Relaxed structures from a DFT study of these cases:
- the reaction RuO4 → RuO3* + O* at a full inhibitor layer of acetylacetone (enol) (bound by Hacac → C5H7O2* + ½ H2; 2.5 per nm²), less one molecule per cell, on bare Ru(0001)
- RuO4 adsorbed on a full inhibitor layer of acetylacetone (enol) (bound by Hacac → C5H7O2* + ½ H2; 2.5 per nm²), less one molecule per cell, on bare Ru(0001)
- RuO4 adsorbed on a full inhibitor layer of acetylacetone (enol) (bound by Hacac → C5H7O2* + ½ H2; 2.5 per nm²) on bare Ru(0001)
- the reaction RuO4 → RuO3* + O* at a full inhibitor layer of acetylacetone (enol) (bound by Hacac → C5H7O2* + ½ H2; 2.5 per nm²) on bare Ru(0001)

They can include metastable forms and reference structures, such as a clean host or a free molecule. Learned potentials proposed many of the starting structures, and made any amorphous part.

A slab (C20H28O12Ru101), relaxed in r2SCAN+rVV10 with the first 50 atoms held:
161
Lattice="13.485 0 0 -6.7425 11.6784 0 0 0 25" pbc="T T F"
Ru 0 1.557 6
Ru 2.697 1.557 6
Ru 5.394 1.557 6
Ru 8.091 1.557 6
Ru 10.788 1.557 6
Ru -1.349 3.893 6
Ru 1.348 3.893 6
Ru 4.045 3.893 6
Ru 6.742 3.893 6
Ru 9.439 3.893 6
Ru -2.697 6.229 6
Ru 0 6.229 6
Ru 2.697 6.229 6
Ru 5.394 6.229 6
Ru 8.091 6.229 6
Ru -4.046 8.564 6
Ru -1.349 8.564 6
Ru 1.348 8.564 6
Ru 4.045 8.564 6
Ru 6.742 8.564 6
Ru -5.394 10.9 6
Ru -2.697 10.9 6
Ru 0 10.9 6
Ru 2.697 10.9 6
Ru 5.394 10.9 6
Ru 1.348 0.779 8.126
Ru 4.045 0.779 8.126
Ru 6.742 0.779 8.126
Ru 9.439 0.779 8.126
Ru 12.136 0.779 8.126
Ru 0 3.114 8.126
Ru 2.697 3.114 8.126
Ru 5.394 3.114 8.126
Ru 8.091 3.114 8.126
Ru 10.788 3.114 8.126
Ru -1.349 5.45 8.126
Ru 1.348 5.45 8.126
Ru 4.045 5.45 8.126
Ru 6.742 5.45 8.126
Ru 9.439 5.45 8.126
Ru -2.697 7.786 8.126
Ru 0 7.786 8.126
Ru 2.697 7.786 8.126
Ru 5.394 7.786 8.126
Ru 8.091 7.786 8.126
Ru -4.046 10.121 8.126
Ru -1.349 10.121 8.126
Ru 1.348 10.121 8.126
Ru 4.045 10.121 8.126
Ru 6.742 10.121 8.126
Ru 2.679 1.552 10.237
Ru 5.391 1.561 10.226
Ru 1.355 3.892 10.245
Ru 4.03 3.898 10.245
Ru 6.746 3.897 10.249
Ru -2.703 6.224 10.248
Ru 2.706 6.218 10.246
Ru 5.394 6.225 10.236
Ru -4.047 8.556 10.247
Ru -1.346 8.565 10.246
Ru 1.357 8.578 10.245
Ru -2.698 10.885 10.239
Ru 0.013 10.908 10.234
Ru -0.008 1.548 10.256
Ru 10.791 1.542 10.263
Ru 8.102 1.557 10.256
Ru -1.346 3.892 10.256
Ru 9.445 3.9 10.257
Ru 0.01 6.214 10.255
Ru 8.097 6.235 10.257
Ru 4.045 8.568 10.273
Ru 6.742 8.567 10.271
Ru -5.399 10.904 10.268
Ru 2.722 10.903 10.261
Ru 5.376 10.893 10.279
Ru 5.399 3.121 12.24
Ru -0.002 7.776 12.249
Ru 1.312 0.8 12.328
Ru 4.03 0.791 12.262
Ru 6.682 0.799 12.269
Ru 12.141 0.787 12.294
Ru 2.732 3.047 12.322
Ru -0.015 3.1 12.272
Ru 8.079 3.128 12.301
Ru 10.843 3.105 12.298
Ru -1.329 5.432 12.272
Ru 6.745 5.433 12.271
Ru 5.391 7.74 12.293
Ru -2.643 7.777 12.285
Ru 2.662 7.793 12.286
Ru -4.012 10.123 12.288
Ru -1.329 10.132 12.261
Ru 1.284 10.118 12.297
Ru 6.733 10.139 12.321
Ru 9.439 0.823 12.407
Ru 4.086 5.383 12.436
Ru 9.482 5.435 12.35
Ru 1.308 5.455 12.355
Ru 8.092 7.788 12.364
Ru 4.065 10.092 12.485
H 3.972 0.809 14.134
C 3.595 1.906 14.167
H 6.701 10.652 14.231
O 6.633 0.781 14.378
O 1.381 1.095 14.447
C 4.841 5.895 14.42
C 2.343 6.31 14.443
C -3.833 7.004 14.45
O 5.094 7.287 14.418
O 2.567 7.615 14.375
O -2.725 7.748 14.403
C -5.173 9.107 14.417
O -4.002 9.844 14.449
O 4.092 9.892 14.432
C 0.678 10.202 14.393
C 0.918 11.615 14.414
C 8.978 0.517 14.521
C 9.229 1.902 14.465
H 7.337 2.137 14.542
O 8.133 2.777 14.475
H 11.011 3.203 14.475
H 6.906 5.189 14.536
C 3.499 5.438 14.53
C 9.773 5.585 14.52
C 1.018 5.796 14.525
C 8.382 7.693 14.527
H -3.267 9.112 14.529
H 4.192 7.709 14.565
H 4.372 2.451 14.708
H -0.357 9.948 14.657
H 0.255 6.524 14.801
C 2.337 1.858 14.881
H -2.728 5.267 14.856
H 1.404 9.559 14.882
C 7.127 9.84 14.895
H 3.035 11.586 14.882
H 3.329 4.457 14.951
H 0.896 4.815 14.974
H 8.957 5.042 14.987
H 7.536 7.193 14.979
C 10.458 2.465 15.09
C 5.953 5.15 15.091
H 6.349 9.131 15.146
H 5.702 4.095 15.204
H 11.146 1.658 15.331
H 0.09 1.649 15.434
H 7.39 10.442 15.77
H 10.189 2.991 16.012
C 2.152 2.605 16.082
H 6.135 5.588 16.08
O -0.178 2.25 16.176
Ru 4.122 9.969 16.234
H 3.011 3.073 16.542
O 5.069 11.385 16.519
C 0.927 2.788 16.665
O 4.867 8.547 16.848
O 2.533 10.144 16.848
H 0.024 4.453 17.608
C 0.697 3.63 17.864
H 1.627 4.039 18.251
H 0.201 3.04 18.638

A slab (C20H28O12Ru101, net moment 0.3 μB), relaxed in r2SCAN+rVV10 with the first 50 atoms held:
161
Lattice="13.485 0 0 -6.7425 11.6784 0 0 0 25" pbc="T T F"
Ru 0 1.557 6
Ru 2.697 1.557 6
Ru 5.394 1.557 6
Ru 8.091 1.557 6
Ru 10.788 1.557 6
Ru -1.349 3.893 6
Ru 1.348 3.893 6
Ru 4.045 3.893 6
Ru 6.742 3.893 6
Ru 9.439 3.893 6
Ru -2.697 6.229 6
Ru 0 6.229 6
Ru 2.697 6.229 6
Ru 5.394 6.229 6
Ru 8.091 6.229 6
Ru -4.046 8.564 6
Ru -1.349 8.564 6
Ru 1.348 8.564 6
Ru 4.045 8.564 6
Ru 6.742 8.564 6
Ru -5.394 10.9 6
Ru -2.697 10.9 6
Ru 0 10.9 6
Ru 2.697 10.9 6
Ru 5.394 10.9 6
Ru 1.348 0.779 8.126
Ru 4.045 0.779 8.126
Ru 6.742 0.779 8.126
Ru 9.439 0.779 8.126
Ru 12.136 0.779 8.126
Ru 0 3.114 8.126
Ru 2.697 3.114 8.126
Ru 5.394 3.114 8.126
Ru 8.091 3.114 8.126
Ru 10.788 3.114 8.126
Ru -1.349 5.45 8.126
Ru 1.348 5.45 8.126
Ru 4.045 5.45 8.126
Ru 6.742 5.45 8.126
Ru 9.439 5.45 8.126
Ru -2.697 7.786 8.126
Ru 0 7.786 8.126
Ru 2.697 7.786 8.126
Ru 5.394 7.786 8.126
Ru 8.091 7.786 8.126
Ru -4.046 10.121 8.126
Ru -1.349 10.121 8.126
Ru 1.348 10.121 8.126
Ru 4.045 10.121 8.126
Ru 6.742 10.121 8.126
Ru 2.679 1.552 10.238
Ru 5.391 1.561 10.226
Ru 1.354 3.892 10.244
Ru 4.03 3.898 10.246
Ru 6.747 3.897 10.25
Ru -2.703 6.224 10.248
Ru 2.706 6.218 10.245
Ru 5.395 6.225 10.237
Ru -4.048 8.557 10.247
Ru -1.347 8.565 10.246
Ru 1.356 8.577 10.245
Ru -2.698 10.886 10.24
Ru 0.013 10.908 10.234
Ru -0.008 1.548 10.256
Ru 10.791 1.543 10.264
Ru 8.102 1.557 10.256
Ru -1.346 3.892 10.256
Ru 9.445 3.899 10.257
Ru 0.01 6.214 10.255
Ru 8.097 6.235 10.258
Ru 4.044 8.569 10.274
Ru 6.743 8.568 10.272
Ru -5.398 10.904 10.269
Ru 2.722 10.903 10.261
Ru 5.377 10.893 10.278
Ru 5.399 3.122 12.24
Ru -0.003 7.776 12.249
Ru 1.313 0.802 12.329
Ru 4.03 0.79 12.262
Ru 6.682 0.8 12.268
Ru 12.142 0.788 12.293
Ru 2.734 3.047 12.323
Ru -0.016 3.099 12.272
Ru 8.08 3.127 12.302
Ru 10.843 3.105 12.298
Ru -1.329 5.433 12.272
Ru 6.745 5.432 12.273
Ru 5.391 7.741 12.292
Ru -2.644 7.777 12.285
Ru 2.661 7.792 12.286
Ru -4.012 10.123 12.288
Ru -1.328 10.131 12.262
Ru 1.284 10.118 12.296
Ru 6.734 10.139 12.322
Ru 9.439 0.822 12.404
Ru 4.086 5.385 12.433
Ru 9.481 5.434 12.35
Ru 1.308 5.454 12.354
Ru 8.093 7.787 12.364
Ru 4.063 10.093 12.476
H 3.965 0.815 14.133
C 3.59 1.913 14.165
H 6.696 10.653 14.226
O 6.632 0.778 14.378
O 1.378 1.096 14.449
C 4.838 5.902 14.421
C 2.337 6.31 14.441
O 5.097 7.291 14.417
O 2.553 7.614 14.368
O -2.726 7.747 14.403
C -5.174 9.108 14.418
O -4.003 9.844 14.448
O 4.093 9.871 14.428
C 0.673 10.198 14.39
C 0.915 11.61 14.412
C 8.977 0.508 14.518
C 9.232 1.892 14.47
H 7.34 2.135 14.545
O 8.139 2.77 14.477
H 11.008 3.198 14.483
H 6.903 5.191 14.534
C 3.498 5.443 14.529
C 9.77 5.585 14.52
C 1.015 5.787 14.523
C -3.835 7.004 14.45
C 8.38 7.694 14.526
H -3.268 9.114 14.53
H 4.209 7.732 14.575
H 4.368 2.454 14.708
H -0.363 9.945 14.653
H 0.248 6.509 14.8
C 2.333 1.862 14.883
H 3.331 4.461 14.948
H -2.731 5.266 14.856
H 1.399 9.555 14.88
C 7.125 9.842 14.892
H 3.034 11.567 14.868
H 0.9 4.805 14.973
H 8.954 5.042 14.987
H 7.534 7.195 14.978
C 10.461 2.452 15.094
C 5.95 5.154 15.09
H 6.345 9.136 15.146
H 5.698 4.1 15.204
H 11.151 1.644 15.328
H 0.085 1.64 15.451
H 7.386 10.45 15.763
H 10.193 2.97 16.021
C 2.149 2.609 16.084
H 6.135 5.593 16.078
O -0.179 2.245 16.191
Ru 4.122 9.974 16.251
H 3.008 3.082 16.539
O 5.072 11.399 16.502
C 0.926 2.788 16.672
O 4.878 8.553 16.862
O 2.526 10.149 16.855
H 0.001 4.436 17.622
C 0.699 3.631 17.87
H 1.626 4.064 18.238
H 0.232 3.035 18.656

A slab (C20H28O12Ru101), relaxed in r2SCAN+rVV10 with the first 50 atoms held:
161
Lattice="13.485 0 0 -6.7425 11.6784 0 0 0 25" pbc="T T F"
Ru 0 1.557 6
Ru 2.697 1.557 6
Ru 5.394 1.557 6
Ru 8.091 1.557 6
Ru 10.788 1.557 6
Ru -1.349 3.893 6
Ru 1.348 3.893 6
Ru 4.045 3.893 6
Ru 6.742 3.893 6
Ru 9.439 3.893 6
Ru -2.697 6.229 6
Ru 0 6.229 6
Ru 2.697 6.229 6
Ru 5.394 6.229 6
Ru 8.091 6.229 6
Ru -4.046 8.564 6
Ru -1.349 8.564 6
Ru 1.348 8.564 6
Ru 4.045 8.564 6
Ru 6.742 8.564 6
Ru -5.394 10.9 6
Ru -2.697 10.9 6
Ru 0 10.9 6
Ru 2.697 10.9 6
Ru 5.394 10.9 6
Ru 1.348 0.779 8.126
Ru 4.045 0.779 8.126
Ru 6.742 0.779 8.126
Ru 9.439 0.779 8.126
Ru 12.136 0.779 8.126
Ru 0 3.114 8.126
Ru 2.697 3.114 8.126
Ru 5.394 3.114 8.126
Ru 8.091 3.114 8.126
Ru 10.788 3.114 8.126
Ru -1.349 5.45 8.126
Ru 1.348 5.45 8.126
Ru 4.045 5.45 8.126
Ru 6.742 5.45 8.126
Ru 9.439 5.45 8.126
Ru -2.697 7.786 8.126
Ru 0 7.786 8.126
Ru 2.697 7.786 8.126
Ru 5.394 7.786 8.126
Ru 8.091 7.786 8.126
Ru -4.046 10.121 8.126
Ru -1.349 10.121 8.126
Ru 1.348 10.121 8.126
Ru 4.045 10.121 8.126
Ru 6.742 10.121 8.126
Ru 0.012 1.556 10.236
Ru 2.706 1.559 10.244
Ru 8.086 1.569 10.245
Ru 10.783 1.551 10.25
Ru -1.35 3.886 10.235
Ru -2.708 6.222 10.242
Ru 5.388 6.232 10.241
Ru -1.354 8.563 10.244
Ru 1.36 8.576 10.246
Ru -5.387 10.897 10.234
Ru 0.008 10.912 10.235
Ru 2.692 10.903 10.199
Ru 5.386 1.551 10.258
Ru 1.365 3.908 10.251
Ru 4.042 3.897 10.259
Ru 6.741 3.901 10.25
Ru 9.444 3.898 10.252
Ru 0.01 6.216 10.25
Ru 2.715 6.224 10.254
Ru 8.085 6.241 10.27
Ru -4.054 8.554 10.262
Ru 4.062 8.567 10.291
Ru 6.746 8.563 10.282
Ru -2.705 10.898 10.257
Ru 5.384 10.899 10.253
Ru 0 7.771 12.24
Ru 1.346 0.736 12.257
Ru 4.023 0.777 12.326
Ru 6.738 0.81 12.324
Ru 12.235 0.792 12.331
Ru -0.002 3.126 12.258
Ru 2.676 3.084 12.303
Ru 5.443 3.111 12.269
Ru 8.075 3.126 12.28
Ru 10.796 3.098 12.316
Ru -1.347 5.406 12.26
Ru 6.734 5.433 12.281
Ru -2.651 7.757 12.275
Ru 2.656 7.805 12.306
Ru -4.059 10.112 12.314
Ru -1.315 10.126 12.279
Ru 1.299 10.111 12.299
Ru 6.72 10.118 12.318
Ru 9.402 0.767 12.351
Ru 9.476 5.401 12.356
Ru 1.295 5.484 12.354
Ru 5.409 7.782 12.449
Ru 8.107 7.784 12.419
Ru 3.984 10.203 12.427
Ru 4.09 5.381 12.461
O 5.361 9.44 13.62
O 3.136 11.479 13.996
H -1.052 9.969 14.155
C 0.105 9.959 14.18
O 12.327 0.82 14.267
O 6.825 0.633 14.436
Ru 10.62 1.561 14.443
O 2.251 2.692 14.375
C -3.747 6.853 14.45
O -2.659 7.628 14.379
O 2.607 7.66 14.405
C 3.93 1.03 14.493
C 3.388 5.405 14.544
C 9.868 5.439 14.515
C 4.761 5.752 14.523
C 0.946 5.936 14.498
C 2.305 6.367 14.453
H -3.254 9.008 14.523
O -4.017 9.698 14.534
H 4.699 1.808 14.567
O 5.103 7.116 14.598
C 8.458 7.515 14.605
H 0.217 6.712 14.733
H 4.225 7.605 14.666
C 8.337 8.914 14.685
H 0.357 9.049 14.728
H 6.77 4.962 14.773
H -2.629 5.074 14.79
C 2.661 1.566 14.906
H 3.128 4.418 14.896
C 0.439 11.17 14.926
H 4.225 0.137 15.037
H 9.071 4.88 14.996
H 0.735 4.996 14.995
H 7.639 6.942 15.021
H 0.925 2.976 15.213
H 5.475 3.85 15.197
C 5.773 4.899 15.228
H 7.015 10.549 15.19
C 7.294 9.553 15.531
H 6.406 8.934 15.587
H 7.143 1.638 15.657
O 10.209 2.607 15.704
C 1.849 0.967 15.901
O 0.281 2.729 15.939
C 1.081 11.138 16.19
H 2.175 0.031 16.326
H 5.857 5.216 16.275
C 0.692 1.551 16.367
H 7.736 9.639 16.533
O 7.494 1.769 16.582
H 1.46 10.196 16.557
C 7.978 0.594 16.95
H 12.386 0.588 16.878
C -0.192 0.936 17.384
H 0.286 0.092 17.876
H -0.495 1.682 18.12
H 9.539 1.303 18.158
C 8.685 0.627 18.252
H 2.287 11.317 18.547
H 8.033 1.037 19.026

A slab (C15H21O10Ru101), relaxed in r2SCAN+rVV10 with the first 50 atoms held:
147
Lattice="13.485 0 0 -6.7425 11.6784 0 0 0 22.5" pbc="T T F"
Ru 0 1.557 6
Ru 2.697 1.557 6
Ru 5.394 1.557 6
Ru 8.091 1.557 6
Ru 10.788 1.557 6
Ru -1.349 3.893 6
Ru 1.348 3.893 6
Ru 4.045 3.893 6
Ru 6.742 3.893 6
Ru 9.439 3.893 6
Ru -2.697 6.229 6
Ru 0 6.229 6
Ru 2.697 6.229 6
Ru 5.394 6.229 6
Ru 8.091 6.229 6
Ru -4.046 8.564 6
Ru -1.349 8.564 6
Ru 1.348 8.564 6
Ru 4.045 8.564 6
Ru 6.742 8.564 6
Ru -5.394 10.9 6
Ru -2.697 10.9 6
Ru 0 10.9 6
Ru 2.697 10.9 6
Ru 5.394 10.9 6
Ru 1.348 0.779 8.126
Ru 4.045 0.779 8.126
Ru 6.742 0.779 8.126
Ru 9.439 0.779 8.126
Ru 12.136 0.779 8.126
Ru 0 3.114 8.126
Ru 2.697 3.114 8.126
Ru 5.394 3.114 8.126
Ru 8.091 3.114 8.126
Ru 10.788 3.114 8.126
Ru -1.349 5.45 8.126
Ru 1.348 5.45 8.126
Ru 4.045 5.45 8.126
Ru 6.742 5.45 8.126
Ru 9.439 5.45 8.126
Ru -2.697 7.786 8.126
Ru 0 7.786 8.126
Ru 2.697 7.786 8.126
Ru 5.394 7.786 8.126
Ru 8.091 7.786 8.126
Ru -4.046 10.121 8.126
Ru -1.349 10.121 8.126
Ru 1.348 10.121 8.126
Ru 4.045 10.121 8.126
Ru 6.742 10.121 8.126
Ru 5.392 1.566 10.248
Ru 10.788 1.551 10.248
Ru 1.355 3.9 10.212
Ru -2.712 6.233 10.24
Ru 5.398 6.224 10.236
Ru -4.047 8.55 10.249
Ru 1.346 8.577 10.239
Ru -5.395 10.897 10.246
Ru 0.014 10.915 10.233
Ru 2.716 10.903 10.219
Ru 5.387 10.903 10.249
Ru 0.01 1.55 10.258
Ru 2.691 1.569 10.252
Ru 8.112 1.554 10.256
Ru -1.342 3.896 10.254
Ru 4.028 3.901 10.276
Ru 6.745 3.89 10.263
Ru 9.439 3.899 10.251
Ru 0.02 6.215 10.27
Ru 2.692 6.212 10.264
Ru 8.087 6.234 10.258
Ru -1.345 8.565 10.258
Ru 4.052 8.554 10.262
Ru 6.744 8.564 10.273
Ru -2.701 10.915 10.257
Ru 6.736 0.796 12.28
Ru 12.154 0.791 12.284
Ru -0.083 3.069 12.317
Ru 5.385 3.125 12.282
Ru 8.105 3.114 12.318
Ru 10.847 3.105 12.27
Ru 6.742 5.416 12.279
Ru 9.476 5.428 12.344
Ru -1.371 5.454 12.265
Ru -2.651 7.777 12.293
Ru 0.007 7.757 12.271
Ru 2.696 7.844 12.283
Ru 5.395 7.763 12.314
Ru -4.038 10.102 12.273
Ru -1.342 10.127 12.26
Ru 1.307 10.113 12.308
Ru 4.064 10.132 12.275
Ru 6.683 10.137 12.304
Ru 1.304 0.735 12.359
Ru 4.113 0.738 12.36
Ru 2.753 3.088 12.367
Ru 8.074 7.806 12.395
Ru 9.505 0.8 12.461
Ru 4.12 5.422 12.465
Ru 1.311 5.518 12.457
O 1.288 3.792 13.505
O 4.166 0.244 14.259
O 1.317 0.871 14.34
O 6.821 0.735 14.37
O -2.773 7.734 14.407
O 2.76 7.864 14.397
O -4.161 9.79 14.442
C 0.736 10.13 14.431
H 6.636 10.57 14.385
C 1.058 11.52 14.432
Ru 2.975 1.59 14.537
C 9.446 1.734 14.465
O 8.363 2.653 14.503
C 9.785 5.544 14.508
C 4.798 5.917 14.48
C 0.969 6.313 14.485
C 2.374 6.592 14.46
C -3.858 6.962 14.454
O 5.152 7.296 14.494
C 8.183 9.003 14.464
H -3.391 9.123 14.542
C 9.153 0.339 14.565
H 7.549 2.038 14.581
H 6.786 5.036 14.638
C 3.416 5.586 14.552
C 8.329 7.599 14.564
H 4.239 7.758 14.572
H 11.069 3.174 14.666
H 0.349 7.197 14.671
H -0.31 9.932 14.685
H -2.704 5.248 14.833
H 1.445 9.447 14.887
H 3.152 4.613 14.954
H 8.988 4.968 14.969
H 0.63 5.424 15.008
H 7.509 7.036 14.986
C 7.015 9.738 15.023
H 3.156 11.354 14.99
H 11.453 1.538 15.187
C 10.657 2.283 15.157
H 5.454 4.037 15.241
C 5.819 5.062 15.167
H 6.201 9.062 15.258
O 3.356 2.794 15.678
H 7.352 10.271 15.918
H 10.385 2.575 16.179
H 6.006 5.446 16.178

A slab (C15H21O10Ru101), relaxed in r2SCAN+rVV10 with the first 50 atoms held:
147
Lattice="13.485 0 0 -6.7425 11.6784 0 0 0 22.5" pbc="T T F"
Ru 0 1.557 6
Ru 2.697 1.557 6
Ru 5.394 1.557 6
Ru 8.091 1.557 6
Ru 10.788 1.557 6
Ru -1.349 3.893 6
Ru 1.348 3.893 6
Ru 4.045 3.893 6
Ru 6.742 3.893 6
Ru 9.439 3.893 6
Ru -2.697 6.229 6
Ru 0 6.229 6
Ru 2.697 6.229 6
Ru 5.394 6.229 6
Ru 8.091 6.229 6
Ru -4.046 8.564 6
Ru -1.349 8.564 6
Ru 1.348 8.564 6
Ru 4.045 8.564 6
Ru 6.742 8.564 6
Ru -5.394 10.9 6
Ru -2.697 10.9 6
Ru 0 10.9 6
Ru 2.697 10.9 6
Ru 5.394 10.9 6
Ru 1.348 0.779 8.126
Ru 4.045 0.779 8.126
Ru 6.742 0.779 8.126
Ru 9.439 0.779 8.126
Ru 12.136 0.779 8.126
Ru 0 3.114 8.126
Ru 2.697 3.114 8.126
Ru 5.394 3.114 8.126
Ru 8.091 3.114 8.126
Ru 10.788 3.114 8.126
Ru -1.349 5.45 8.126
Ru 1.348 5.45 8.126
Ru 4.045 5.45 8.126
Ru 6.742 5.45 8.126
Ru 9.439 5.45 8.126
Ru -2.697 7.786 8.126
Ru 0 7.786 8.126
Ru 2.697 7.786 8.126
Ru 5.394 7.786 8.126
Ru 8.091 7.786 8.126
Ru -4.046 10.121 8.126
Ru -1.349 10.121 8.126
Ru 1.348 10.121 8.126
Ru 4.045 10.121 8.126
Ru 6.742 10.121 8.126
Ru -0.008 1.555 10.209
Ru 4.051 3.898 10.239
Ru -2.706 6.228 10.245
Ru 2.71 6.217 10.247
Ru 5.394 6.231 10.237
Ru -4.049 8.556 10.25
Ru 1.351 8.572 10.245
Ru 0.014 10.91 10.238
Ru 2.712 10.902 10.223
Ru 10.785 1.544 10.257
Ru 2.677 1.552 10.266
Ru 5.383 1.56 10.256
Ru 8.1 1.553 10.254
Ru -1.342 3.899 10.254
Ru 1.359 3.889 10.27
Ru 6.747 3.887 10.258
Ru 9.429 3.903 10.257
Ru 0.005 6.221 10.254
Ru 8.094 6.237 10.259
Ru -1.347 8.565 10.252
Ru 4.048 8.562 10.263
Ru 6.747 8.554 10.27
Ru -5.402 10.914 10.266
Ru -2.698 10.908 10.253
Ru 5.383 10.903 10.259
Ru 12.083 0.727 12.321
Ru 6.725 0.784 12.285
Ru 2.704 3.122 12.339
Ru 5.4 3.112 12.264
Ru 8.087 3.107 12.316
Ru 10.785 3.127 12.268
Ru -0.025 3.192 12.327
Ru -1.329 5.427 12.272
Ru 6.745 5.422 12.276
Ru 9.481 5.435 12.349
Ru 1.303 5.468 12.346
Ru -2.652 7.778 12.293
Ru -0.005 7.782 12.256
Ru 2.68 7.813 12.297
Ru 5.377 7.774 12.31
Ru -4.035 10.125 12.282
Ru -1.336 10.125 12.259
Ru 1.317 10.1 12.314
Ru 4.07 10.143 12.281
Ru 6.706 10.096 12.315
Ru 1.358 0.736 12.393
Ru 4.081 0.752 12.351
Ru 4.09 5.397 12.437
Ru 8.081 7.796 12.384
Ru 9.497 0.797 12.451
O -0.101 1.609 13.507
O 4.208 0.684 14.326
O 2.444 2.936 14.29
H 6.596 10.557 14.276
O 6.844 0.68 14.375
C 9.431 1.764 14.448
C 4.888 5.909 14.432
O 2.643 7.637 14.405
O -2.767 7.742 14.41
C 8.204 9.024 14.439
C 1.11 11.496 14.439
O 8.323 2.646 14.499
H 11.093 3.198 14.464
H 6.943 5.121 14.467
C 9.787 5.553 14.517
C 1.081 5.82 14.526
C 2.409 6.325 14.459
C -3.855 6.971 14.455
O 5.116 7.307 14.487
C 8.337 7.618 14.549
O -4.127 9.795 14.455
C 0.836 10.097 14.453
C 9.188 0.362 14.567
Ru 2.488 1.149 14.65
H 7.528 2 14.572
C 3.556 5.45 14.551
H 4.167 7.683 14.573
H -3.368 9.1 14.55
H -0.196 9.859 14.722
H -2.702 5.26 14.842
H 0.322 6.546 14.813
H 3.381 4.45 14.927
H 1.572 9.437 14.9
C 7 9.738 14.936
H 0.963 4.829 14.954
H 8.992 4.982 14.987
C 5.997 5.107 15.041
H 7.512 7.073 14.979
H 3.219 11.407 14.986
C 10.656 2.371 15.056
H 5.695 4.061 15.121
H 11.442 1.627 15.173
H 6.203 9.041 15.164
H 7.287 10.333 15.81
O 1.507 0.53 15.88
H 10.401 2.807 16.028
H 6.232 5.491 16.042

A slab (C15H21O10Ru101), relaxed in r2SCAN+rVV10 with the first 50 atoms held:
147
Lattice="13.485 0 0 -6.7425 11.6784 0 0 0 22.5" pbc="T T F"
Ru 0 1.557 6
Ru 2.697 1.557 6
Ru 5.394 1.557 6
Ru 8.091 1.557 6
Ru 10.788 1.557 6
Ru -1.349 3.893 6
Ru 1.348 3.893 6
Ru 4.045 3.893 6
Ru 6.742 3.893 6
Ru 9.439 3.893 6
Ru -2.697 6.229 6
Ru 0 6.229 6
Ru 2.697 6.229 6
Ru 5.394 6.229 6
Ru 8.091 6.229 6
Ru -4.046 8.564 6
Ru -1.349 8.564 6
Ru 1.348 8.564 6
Ru 4.045 8.564 6
Ru 6.742 8.564 6
Ru -5.394 10.9 6
Ru -2.697 10.9 6
Ru 0 10.9 6
Ru 2.697 10.9 6
Ru 5.394 10.9 6
Ru 1.348 0.779 8.126
Ru 4.045 0.779 8.126
Ru 6.742 0.779 8.126
Ru 9.439 0.779 8.126
Ru 12.136 0.779 8.126
Ru 0 3.114 8.126
Ru 2.697 3.114 8.126
Ru 5.394 3.114 8.126
Ru 8.091 3.114 8.126
Ru 10.788 3.114 8.126
Ru -1.349 5.45 8.126
Ru 1.348 5.45 8.126
Ru 4.045 5.45 8.126
Ru 6.742 5.45 8.126
Ru 9.439 5.45 8.126
Ru -2.697 7.786 8.126
Ru 0 7.786 8.126
Ru 2.697 7.786 8.126
Ru 5.394 7.786 8.126
Ru 8.091 7.786 8.126
Ru -4.046 10.121 8.126
Ru -1.349 10.121 8.126
Ru 1.348 10.121 8.126
Ru 4.045 10.121 8.126
Ru 6.742 10.121 8.126
Ru -0.008 1.555 10.209
Ru 4.05 3.898 10.24
Ru -2.706 6.229 10.246
Ru 2.71 6.217 10.247
Ru 5.394 6.231 10.237
Ru 1.351 8.571 10.245
Ru 0.014 10.91 10.238
Ru 2.712 10.902 10.222
Ru 10.785 1.544 10.257
Ru 2.677 1.553 10.266
Ru 5.384 1.561 10.254
Ru 8.101 1.553 10.254
Ru -1.342 3.9 10.254
Ru 1.359 3.889 10.27
Ru 6.747 3.888 10.258
Ru 9.429 3.903 10.257
Ru 0.005 6.221 10.254
Ru 8.094 6.238 10.259
Ru -4.049 8.556 10.25
Ru -1.347 8.565 10.252
Ru 4.047 8.562 10.263
Ru 6.747 8.555 10.27
Ru -5.402 10.914 10.265
Ru -2.699 10.907 10.252
Ru 5.382 10.903 10.259
Ru 12.082 0.727 12.321
Ru 4.08 0.752 12.348
Ru 6.725 0.785 12.284
Ru 2.704 3.122 12.34
Ru 5.401 3.113 12.264
Ru 8.087 3.108 12.316
Ru 10.785 3.127 12.267
Ru -0.025 3.191 12.327
Ru -1.329 5.428 12.271
Ru 6.745 5.422 12.277
Ru 9.481 5.436 12.349
Ru 1.304 5.468 12.347
Ru -2.652 7.778 12.293
Ru -0.005 7.782 12.256
Ru 2.68 7.814 12.297
Ru 5.377 7.775 12.311
Ru -4.036 10.125 12.282
Ru -1.336 10.125 12.259
Ru 1.317 10.101 12.314
Ru 4.071 10.143 12.281
Ru 6.705 10.096 12.313
Ru 1.359 0.735 12.393
Ru 4.089 5.398 12.436
Ru 8.081 7.8 12.388
Ru 9.497 0.797 12.451
O -0.102 1.609 13.506
O 4.207 0.675 14.323
O 2.449 2.934 14.292
H 6.608 10.561 14.291
O 6.843 0.68 14.375
C 9.429 1.763 14.449
C 4.887 5.909 14.432
O 2.641 7.637 14.405
O -2.764 7.743 14.409
C 8.205 9.022 14.442
C 1.108 11.496 14.438
O 8.322 2.646 14.499
H 11.092 3.197 14.467
H 6.942 5.121 14.468
C 9.791 5.553 14.516
C 1.081 5.818 14.527
C 2.408 6.324 14.458
C -3.851 6.97 14.456
O 5.115 7.307 14.488
O -4.126 9.796 14.456
C 0.834 10.097 14.452
C 9.186 0.362 14.568
H 7.526 1.999 14.572
C 3.555 5.449 14.551
C 8.341 7.617 14.552
H 4.166 7.683 14.574
H -3.366 9.102 14.551
Ru 2.491 1.146 14.652
H -0.199 9.859 14.722
H -2.697 5.26 14.839
H 0.321 6.544 14.813
H 3.38 4.449 14.926
H 1.569 9.437 14.9
C 7.004 9.736 14.946
H 0.964 4.827 14.955
H 8.998 4.98 14.987
C 5.996 5.107 15.042
H 7.517 7.071 14.984
H 3.217 11.406 14.986
C 10.655 2.369 15.058
H 5.694 4.061 15.121
H 11.441 1.625 15.174
H 6.203 9.04 15.165
H 7.292 10.319 15.827
O 1.505 0.537 15.882
H 10.399 2.804 16.031
H 6.231 5.491 16.043
